Relaxed surfaces of NaKAl2S2Te2 (P-1)

Miller indices refer to the conventional cell with roughly a = 7.9 Å, b = 7.9 Å, c = 15.0 Å, alpha = 96.8°, beta = 96.8°, gamma = 88.0°. A slab's termination, or an adsorbate's site, needn't be the most stable one. Unless it was free, the lattice is the bulk crystal's, which may come from another functional.

A (001) slab (8 Al, 4 K, 4 Na, 8 S and 8 Te atoms), relaxed in r2SCAN+rVV10:
32
Lattice="7.7805 0 0 0.1215 8.0411 0 0 0 29.2609" pbc="T T F"
Te 1.061 5.806 7.728
Te 4.959 6.057 7.917
Na 4.85 0.86 9.05
Na 1.032 2.939 9.109
Al 2.919 6.005 9.498
Al 6.992 6.02 9.507
S 2.942 7.961 10.709
S 6.988 7.971 10.732
S 2.944 4.145 10.836
S 6.947 4.169 10.85
Al 0.964 0.004 11.999
Al 1.058 4.198 12.103
K 4.945 2.148 12.644
K 4.94 6.095 12.678
Te 1.015 2.07 13.578
Te 1.091 6.15 13.777
Te 4.863 0.081 15.484
Te 4.939 4.162 15.683
K 1.014 0.136 16.583
K 1.009 4.083 16.616
Al 4.896 2.034 17.158
Al 4.99 6.228 17.262
S 3.01 2.087 18.425
S 6.787 2.062 18.411
S 6.868 6.302 18.528
S 3.134 6.312 18.552
Al 3.035 0.227 19.763
Al 6.743 0.212 19.754
Na 4.922 3.293 20.152
Na 1.104 5.372 20.21
Te 0.995 0.175 21.343
Te 4.893 0.426 21.533

A (011) slab (16 Al, 8 K, 8 Na, 16 S and 16 Te atoms), relaxed in r2SCAN+rVV10 with the first 26 atoms held:
64
Lattice="7.7805 0 0 2.0695 17.771 0 0 0 28.7922" pbc="T T F"
Te 3.062 6.199 12.344
S 8.831 9.544 12.265
S 5.09 9.603 12.322
Te 6.948 6.022 12.417
Te 7.017 13.035 12.494
K 7.029 16.572 12.457
Na 4.925 3.613 12.777
S 2.987 1.464 12.926
S 6.952 1.482 12.998
K 3.079 12.196 12.998
Te 3.157 15.725 13.092
Al 1.089 0.484 13.701
Na 6.972 8.675 14.319
Na 1.173 4.696 14.473
Al 7.056 12.888 15.091
Te 7.058 15.417 15.7
K 5.066 1.176 15.794
S 8.973 11.89 15.794
S 5.159 11.908 15.866
Na 3.22 9.759 16.015
Te 1.129 0.337 16.298
K 3.185 14.57 16.335
Te 5.083 7.173 16.449
Te 1.197 7.349 16.376
S 3.055 3.768 16.47
S 7.095 3.828 16.527
Na 1.06 0.138 8.032
Te 6.928 10.937 8.899
Al 6.948 8.433 8.962
S 1.106 7.443 9.135
S 5.004 7.468 9.211
K 7.12 14.526 9.225
Te 3.05 13.642 9.339
Na 3.112 5.2 9.391
Te 1.08 2.804 9.548
K 3.053 10.237 9.474
Te 4.971 2.687 9.735
S 5.015 17.018 9.84
S 9.055 17.092 9.89
Al 3.133 15.876 10.515
Al 2.949 1.36 10.653
Al 6.999 1.423 10.727
Al 1.048 7.467 11.41
Al 5.072 7.526 11.492
Al 6.969 10.643 11.554
Al 1.176 2.729 17.238
Al 3.073 5.846 17.3
Al 7.097 5.904 17.382
Al 8.927 11.949 18.065
Al 5.196 12.012 18.14
Al 7.082 15.266 18.277
S 8.94 14.05 18.902
S 5.2 14.124 18.952
Te 3.174 10.685 19.057
Te 7.065 10.567 19.245
K 5.092 3.135 19.319
Na 5.033 8.171 19.401
Te 7.164 17.501 19.453
S 3.141 5.904 19.581
K 3.094 16.616 19.567
S 7.039 5.929 19.657
Al 1.197 4.938 19.83
Te 1.217 2.434 19.893
Na 7.085 13.233 20.76

A (001) slab (16 Al, 8 K, 8 Na, 16 S and 16 Te atoms), relaxed in r2SCAN+rVV10 with the first 36 atoms held:
64
Lattice="7.7805 0 0 0.1215 8.0411 0 0 0 43.4395" pbc="T T F"
Te 0.993 0.233 13.592
Te 4.878 0.196 13.779
Te 6.908 4.226 14.869
Te 3.013 4.189 15.057
Na 6.884 1.172 16.023
Na 2.977 7.201 15.985
Al 0.988 4.207 16.657
Al 5.046 4.304 16.654
S 0.986 2.32 17.902
S 5.025 2.401 17.884
S 1.039 6.134 17.856
S 5.004 6.204 17.88
Al 6.922 6.236 19.101
Al 6.887 2.392 19.172
K 2.996 0.321 19.685
K 3.012 4.268 19.812
Te 6.839 0.275 20.663
Te 6.92 4.327 20.868
Te 3.04 6.327 22.571
Te 2.999 2.338 22.777
K 6.948 6.386 23.628
K 6.842 2.292 23.754
Al 2.952 0.221 24.268
Al 3.038 4.418 24.338
S 1.072 0.293 25.538
S 4.813 0.212 25.555
S 4.956 4.45 25.559
S 1.141 4.52 25.583
Al 4.914 6.35 26.786
Al 1.192 6.447 26.782
Na 2.955 1.441 27.417
Na 6.983 3.452 27.455
Te 6.947 6.465 28.383
Te 3.052 6.428 28.57
Te 4.96 2.417 29.66
Te 1.065 2.38 29.848
Te 4.876 0.019 7.718
Te 4.962 4.109 7.963
K 0.988 0.07 8.833
K 1.002 4.073 9.226
Al 4.907 1.966 9.408
Al 4.985 6.183 9.518
S 3.027 2.033 10.709
S 6.766 1.962 10.732
S 6.897 6.221 10.787
S 3.085 6.282 10.8
Al 6.741 0.089 11.996
Al 3.018 0.176 11.988
Na 4.908 3.253 12.563
Na 1.154 5.296 12.735
Na 1.026 5.358 30.704
Na 5.052 7.401 30.877
Al 3.098 2.524 31.443
Al 6.821 2.437 31.452
S 6.875 4.372 32.64
S 6.812 0.58 32.73
S 3.072 0.651 32.708
S 3.063 4.433 32.652
Al 4.975 4.471 33.922
Al 4.931 0.647 34.031
K 1.177 6.581 34.214
K 1.07 2.543 34.607
Te 4.998 6.545 35.476
Te 4.963 2.594 35.722
